Relaxed surfaces of NaLiGa4 (Immm)

Miller indices refer to the conventional cell with roughly a = 4.3 Å, b = 6.8 Å, c = 7.9 Å. A slab's termination, or an adsorbate's site, needn't be the most stable one. Unless it was free, the lattice is the bulk crystal's, which may come from another functional.

A (013) slab (40 Ga, 10 Li and 10 Na atoms), relaxed in r2SCAN+rVV10 with the first 22 atoms held:
60
Lattice="8.5683 0 0 2.1421 10.7545 0 0 0 26.7503" pbc="T T F"
Ga 4.284 3.135 11.67
Ga 8.568 3.135 11.67
Ga 2.142 6.727 11.688
Ga 6.426 6.727 11.688
Na 4.284 8.989 12.182
Na 8.568 8.989 12.182
Ga 4.284 0.495 12.676
Ga 8.568 0.495 12.676
Ga 2.142 4.087 12.695
Ga 6.426 4.087 12.695
Li 4.284 5.858 13.375
Li 8.568 5.858 13.375
Ga 2.142 0.467 14.075
Ga 6.426 0.467 14.075
Ga 2.142 7.63 14.056
Ga 6.426 7.63 14.056
Na 4.284 2.728 14.568
Na 8.568 2.728 14.568
Ga 2.142 4.99 15.062
Ga 6.426 4.99 15.062
Ga 4.284 8.582 15.081
Ga 8.568 8.582 15.081
Na 2.132 10.222 6.925
Ga 3.456 7.422 8.195
Ga 9.375 7.438 8.175
Ga 2.097 1.375 8.374
Ga 6.454 1.396 8.383
Li 6.431 7.892 8.983
Ga 4.298 9.704 8.998
Ga 8.558 9.72 9.023
Ga 8.576 2.625 9.142
Na 2.232 4.612 9.15
Na 6.313 4.533 9.285
Ga 4.263 2.205 9.375
Ga 8.579 0.288 10.159
Li 2.134 8.623 10.175
Ga 6.42 10.406 10.269
Ga 4.3 6.584 10.4
Ga 8.555 6.574 10.385
Li 2.181 1.541 11.33
Li 6.384 1.514 11.304
Li 2.103 10.176 15.42
Li 6.468 10.203 15.447
Ga 4.297 5.143 16.366
Ga 8.552 5.133 16.351
Ga 6.433 1.311 16.481
Ga 2.131 0.675 16.591
Li 2.15 3.094 16.575
Ga 8.59 9.512 17.375
Na 6.539 7.184 17.465
Na 2.053 7.105 17.6
Ga 4.277 9.092 17.608
Ga 4.295 1.997 17.727
Ga 8.555 2.013 17.752
Li 6.421 3.825 17.767
Ga 2.187 10.342 18.376
Ga 6.399 10.321 18.367
Ga 3.478 4.279 18.575
Ga 9.396 4.295 18.555
Na 2.152 1.495 19.826
